Relaxed structures: Hf5AlPb2

The outermost plane of Pb on both faces of a (101) film of Hf5AlPb2 was replaced by Ge, Sn or Bi. The film has 24 atoms in its cell. They relaxed, at the in-plane lattice that an earlier step gave it.

A (101) film of Hf5AlPb2, about 7 Å thick, relaxed in PBEsol:
24
Lattice="8.2976 0 0 -0.9079 8.2478 0 0 0 19.6444" pbc="T T F"
Hf 6.238 5.99 6.689
Pb 3.551 1.73 6.902
Al 7.786 0.359 7.322
Hf 3.559 4.649 7.321
Hf 1.238 7.427 7.372
Hf 6.245 2.851 7.645
Pb 0.355 4.62 7.721
Hf 4.246 7.699 8.114
Hf 1.134 2.041 8.89
Pb 5.332 5.311 9.49
Hf -0.654 7.055 9.667
Al 6.863 1.138 9.822
Hf 2.379 5.395 9.822
Hf 4.36 2.562 9.977
Pb 2.88 0.073 10.155
Hf 7.479 3.791 10.754
Hf 4.465 7.503 11.531
Pb 1.83 3.299 11.924
Hf 0.334 0.712 11.999
Al 5.987 1.972 12.322
Hf 4.523 4.483 12.273
Hf 1.508 6.487 12.323
Pb 6.904 6.159 12.743
Hf 3.456 1.048 12.956

A (101) film of Hf5AlPb2, about 7 Å thick, with Ge for the outermost Pb, relaxed in PBEsol:
24
Lattice="8.2976 0 0 -0.9079 8.2478 0 0 0 19.2661" pbc="T T F"
Hf 6.18 5.976 6.52
Al 7.811 0.383 7.101
Ge 3.611 1.694 7.111
Hf 3.473 4.447 7.182
Hf 1.315 7.523 7.188
Hf 6.174 2.817 7.425
Pb 0.34 4.644 7.477
Hf 4.282 7.802 7.975
Hf 1.23 2.08 8.665
Pb 5.291 5.282 9.258
Hf -0.695 7.057 9.42
Al 6.933 1.217 9.633
Hf 2.352 5.365 9.633
Hf 4.367 2.521 9.847
Pb 2.855 0.029 10.009
Hf 7.507 3.891 10.601
Hf 4.563 7.55 11.291
Hf 0.309 0.637 11.841
Pb 1.855 3.286 11.789
Hf 4.61 4.57 12.078
Hf 1.317 6.379 12.085
Al 6.008 1.998 12.165
Ge 6.863 6.215 12.155
Hf 3.448 0.99 12.746

A (101) film of Hf5AlPb2, about 7 Å thick, with Sn for the outermost Pb, relaxed in PBEsol:
24
Lattice="8.2976 0 0 -0.9079 8.2478 0 0 0 19.2661" pbc="T T F"
Hf 6.227 5.992 6.495
Sn 3.56 1.729 6.833
Al 7.791 0.362 7.129
Hf 3.542 4.631 7.133
Hf 1.249 7.442 7.185
Hf 6.231 2.842 7.444
Pb 0.346 4.626 7.532
Hf 4.249 7.712 7.931
Hf 1.153 2.05 8.688
Pb 5.327 5.299 9.287
Hf -0.664 7.053 9.472
Al 6.875 1.152 9.633
Hf 2.377 5.393 9.633
Hf 4.36 2.552 9.794
Pb 2.869 0.067 9.979
Hf 7.485 3.811 10.578
Hf 4.477 7.508 11.335
Pb 1.837 3.291 11.734
Hf 0.327 0.697 11.822
Al 5.989 1.976 12.137
Hf 4.537 4.496 12.081
Hf 1.492 6.468 12.133
Sn 6.903 6.169 12.433
Hf 3.459 1.037 12.771

A (101) film of Hf5AlPb2, about 7 Å thick, with Bi for the outermost Pb, relaxed in PBEsol:
24
Lattice="8.2976 0 0 -0.9079 8.2478 0 0 0 19.2661" pbc="T T F"
Hf 6.252 5.984 6.543
Bi 3.559 1.774 6.698
Al 7.792 0.368 7.141
Hf 3.514 4.715 7.113
Hf 1.23 7.419 7.208
Hf 6.268 2.838 7.477
Pb 0.37 4.601 7.499
Hf 4.25 7.73 7.95
Hf 1.141 2.037 8.728
Pb 5.3 5.279 9.283
Hf -0.694 7.03 9.479
Al 6.87 1.147 9.633
Hf 2.371 5.387 9.633
Hf 4.34 2.52 9.787
Pb 2.851 0.038 9.983
Hf 7.474 3.797 10.538
Hf 4.495 7.511 11.316
Hf 0.319 0.734 11.79
Pb 1.809 3.312 11.767
Al 5.995 1.979 12.125
Hf 4.516 4.474 12.058
Hf 1.578 6.449 12.153
Bi 6.948 6.173 12.568
Hf 3.448 1.062 12.723
